Relaxed structures: Im-3m Li(110) on P63/m Ti3Se4(10-10)

8 cells of Li(110) on 2 of Ti3Se4(10-10), with [001] along [0001]; the film is strained by +2.7% and +0.3% in the plane and −1.7% along its normal. The learned potential PET-MAD placed the film on the substrate, for up to three pairs of terminations. DFT then relaxed up to 6 Å on each side of the interface, with the rest of the substrate held and the rest of the film rigid, and the same atoms of each slab alone.

The interface (40 Li, 32 Se and 24 Ti atoms), relaxed in r2SCAN+rVV10:
96
Lattice="7.136 0 0 0 9.8573 0 0 0 40.32" pbc="T T F"
Ti 2.682 5.456 7
Ti 6.25 5.456 7
Se 2.675 3.107 7.258
Se 6.243 3.107 7.258
Se 0.896 6.734 8.111
Se 4.464 6.734 8.111
Ti 0.894 4.183 8.811
Ti 4.462 4.183 8.811
Se 0.89 1.992 10.291
Se 4.458 1.992 10.291
Se 2.675 4.961 10.577
Se 6.243 4.961 10.577
Se 2.676 8.645 10.722
Se 6.244 8.645 10.722
Ti 0.894 6.846 10.805
Ti 4.462 6.846 10.805
Ti 2.676 1.151 11.878
Ti 6.244 1.151 11.878
Ti 0.892 3.812 12.08
Ti 4.46 3.812 12.08
Ti 2.676 7.984 13.2
Ti 6.244 7.984 13.2
Se 0.892 6.175 13.258
Se 4.46 6.175 13.258
Se 0.892 0 13.408
Se 4.46 0 13.408
Se 2.676 2.958 13.677
Se 6.244 2.958 13.677
Ti 2.676 0.756 15.134
Ti 6.244 0.756 15.134
Se 2.676 8.146 15.835
Se 6.244 8.146 15.835
Se 0.892 1.712 16.672
Se 4.46 1.712 16.672
Ti 0.892 9.101 17.373
Ti 4.46 9.101 17.373
Se 0.891 6.93 18.878
Se 4.459 6.929 18.878
Se 2.675 3.822 19.015
Se 6.243 3.822 19.014
Se 2.676 0.055 19.079
Se 6.244 0.053 19.08
Ti 0.891 1.938 19.251
Ti 4.46 1.938 19.251
Ti 2.675 6.09 20.451
Ti 6.243 6.089 20.45
Ti 0.894 8.838 20.591
Ti 4.457 8.838 20.591
Ti 2.676 3.207 21.376
Ti 6.242 3.206 21.376
Se 0.891 1.381 21.759
Se 4.458 1.38 21.76
Se 0.891 4.903 22.07
Se 4.459 4.904 22.071
Se 2.675 7.921 22.269
Se 6.243 7.922 22.266
Li 2.674 0.564 23.376
Li 6.243 0.564 23.374
Li 2.674 5.595 23.737
Li 6.243 5.594 23.739
Li 0.89 3.026 23.884
Li 4.459 3.025 23.885
Li 0.888 8.068 24.03
Li 4.461 8.067 24.03
Li 0.88 0.579 26.2
Li 4.463 0.58 26.2
Li 2.672 3.054 26.322
Li 6.241 3.068 26.323
Li 0.893 5.532 26.363
Li 4.45 5.532 26.363
Li 2.672 7.987 26.451
Li 6.24 7.973 26.452
Li 2.672 0.587 28.92
Li 6.24 0.587 28.92
Li 0.888 3.051 28.92
Li 4.456 3.051 28.92
Li 2.672 5.515 28.92
Li 6.24 5.515 28.92
Li 0.888 7.98 28.92
Li 4.456 7.98 28.92
Li 0.887 0.573 31.306
Li 4.455 0.573 31.306
Li 2.671 3.037 31.306
Li 6.239 3.037 31.306
Li 0.887 5.501 31.306
Li 4.455 5.501 31.306
Li 2.671 7.965 31.306
Li 6.239 7.965 31.306
Li 2.668 0.588 33.641
Li 6.236 0.588 33.641
Li 0.884 3.053 33.641
Li 4.452 3.053 33.641
Li 2.668 5.517 33.641
Li 6.236 5.517 33.641
Li 0.884 7.981 33.641
Li 4.452 7.981 33.641

The slab of P63/m Ti3Se4(10-10) alone (32 Se and 24 Ti atoms), relaxed in r2SCAN+rVV10:
56
Lattice="7.136 0 0 0 9.8573 0 0 0 28.8" pbc="T T F"
Ti 2.682 5.456 6.814
Ti 6.25 5.456 6.814
Se 2.675 3.107 7.072
Se 6.243 3.107 7.072
Se 0.896 6.734 7.925
Se 4.464 6.734 7.925
Ti 0.894 4.183 8.625
Ti 4.462 4.183 8.625
Se 0.89 1.992 10.105
Se 4.458 1.992 10.105
Se 2.675 4.961 10.39
Se 6.243 4.961 10.39
Se 2.676 8.645 10.536
Se 6.244 8.645 10.536
Ti 0.894 6.846 10.618
Ti 4.462 6.846 10.618
Ti 2.676 1.151 11.692
Ti 6.244 1.151 11.692
Ti 0.892 3.812 11.894
Ti 4.46 3.812 11.894
Ti 2.676 7.984 13.013
Ti 6.244 7.984 13.013
Se 0.892 6.175 13.072
Se 4.46 6.175 13.072
Se 0.892 0 13.222
Se 4.46 0 13.222
Se 2.676 2.958 13.49
Se 6.244 2.958 13.49
Ti 2.676 0.756 14.948
Ti 6.244 0.756 14.948
Se 2.676 8.146 15.649
Se 6.244 8.146 15.649
Se 0.892 1.712 16.485
Se 4.46 1.712 16.485
Ti 0.892 9.101 17.187
Ti 4.46 9.101 17.187
Se 0.892 6.951 18.776
Se 4.46 6.951 18.776
Se 2.676 0.07 18.883
Se 6.244 0.07 18.883
Se 2.676 3.801 18.961
Se 6.244 3.801 18.961
Ti 0.892 1.921 19.088
Ti 4.46 1.921 19.088
Ti 2.676 6.04 20.372
Ti 6.244 6.039 20.372
Ti 0.892 8.903 20.453
Ti 4.46 8.903 20.453
Ti 2.676 3.247 21.352
Ti 6.244 3.248 21.352
Se 0.892 1.412 21.605
Se 4.46 1.412 21.605
Se 0.892 4.956 21.997
Se 4.46 4.956 21.997
Se 2.676 7.993 21.988
Se 6.244 7.993 21.988

The strained slab of Im-3m Li(110) alone (40 Li atoms), relaxed in r2SCAN+rVV10:
40
Lattice="7.136 0 0 0 9.8573 0 0 0 23.04" pbc="T T F"
Li 2.667 0.579 6.803
Li 6.235 0.579 6.803
Li 0.883 3.043 6.803
Li 4.451 3.043 6.803
Li 2.667 5.507 6.803
Li 6.235 5.507 6.803
Li 0.883 7.972 6.803
Li 4.451 7.972 6.803
Li 0.886 0.565 9.136
Li 4.454 0.565 9.136
Li 2.67 3.03 9.136
Li 6.238 3.03 9.136
Li 0.886 5.494 9.136
Li 4.454 5.494 9.136
Li 2.67 7.958 9.136
Li 6.238 7.958 9.136
Li 2.671 0.576 11.517
Li 6.239 0.576 11.517
Li 0.887 3.04 11.517
Li 4.455 3.04 11.517
Li 2.671 5.505 11.517
Li 6.239 5.505 11.517
Li 0.887 7.969 11.517
Li 4.455 7.969 11.517
Li 0.887 0.562 13.903
Li 4.455 0.562 13.903
Li 2.671 3.026 13.903
Li 6.239 3.026 13.903
Li 0.887 5.49 13.903
Li 4.455 5.49 13.903
Li 2.671 7.955 13.903
Li 6.239 7.955 13.903
Li 2.668 0.578 16.237
Li 6.236 0.578 16.237
Li 0.884 3.042 16.237
Li 4.452 3.042 16.237
Li 2.668 5.506 16.237
Li 6.236 5.506 16.237
Li 0.884 7.97 16.237
Li 4.452 7.97 16.237
